Relaxed surfaces of CsBaRu2Ir2As4 (P-4m2)

Miller indices refer to the conventional cell with roughly a = 4.1 Å, c = 13.7 Å. A slab's termination, or an adsorbate's site, needn't be the most stable one. Unless it was free, the lattice is the bulk crystal's, which may come from another functional.

A (001) slab (8 As, 2 Ba, 2 Cs, 4 Ir and 4 Ru atoms), relaxed in r2SCAN:
20
Lattice="5.7976 0 0 0 5.7976 0 0 0 30.0662" pbc="T T F"
Cs 0 0 8.5
As 2.899 0 10.532
As 0 2.899 10.532
Ir 4.349 1.449 11.855
Ru 1.45 1.45 11.852
Ir 1.449 4.349 11.855
Ru 4.347 4.347 11.852
As 0 0 13.14
As 2.899 2.899 13.135
Ba 2.899 0 15.033
Ba 0 2.899 15.033
As 0 0 16.932
As 2.899 2.899 16.926
Ir 1.45 1.45 18.211
Ru 4.349 1.448 18.215
Ru 1.448 4.349 18.215
Ir 4.348 4.348 18.211
As 2.899 0 19.535
As 0 2.899 19.535
Cs 2.899 2.899 21.566

A (001) slab with Cs beyond the crystal's formula (4 As, 1 Ba, 2 Cs, 2 Ir and 2 Ru atoms), relaxed in r2SCAN:
11
Lattice="4.0995 0 0 0 4.0995 0 0 0 30.0662" pbc="T T F"
Cs 0 0 8.494
As 2.05 2.05 10.528
Ir 2.05 0 11.85
Ru 0 2.05 11.85
As 0 0 13.14
Ba 2.05 2.05 15.033
As 0 0 16.926
Ru 2.05 0 18.216
Ir 0 2.05 18.216
As 2.05 2.05 19.538
Cs 0 0 21.572

A (001) slab with As4BaIr2Ru2 beyond the crystal's formula (8 As, 2 Ba, 1 Cs, 4 Ir and 4 Ru atoms), relaxed in r2SCAN:
19
Lattice="4.0995 0 0 0 4.0995 0 0 0 39.0621" pbc="T T F"
As 2.05 2.05 8.205
Ir 2.05 0 9.525
Ru 0 2.05 9.514
As 0 0 10.802
Ba 2.05 2.05 12.64
As 0 0 14.585
Ru 2.05 0 15.872
Ir 0 2.05 15.869
As 2.05 2.05 17.188
Cs 0 0 19.531
As 2.05 2.05 21.874
Ir 2.05 0 23.193
Ru 0 2.05 23.19
As 0 0 24.477
Ba 2.05 2.05 26.423
As 0 0 28.261
Ru 2.05 0 29.548
Ir 0 2.05 29.537
As 2.05 2.05 30.857
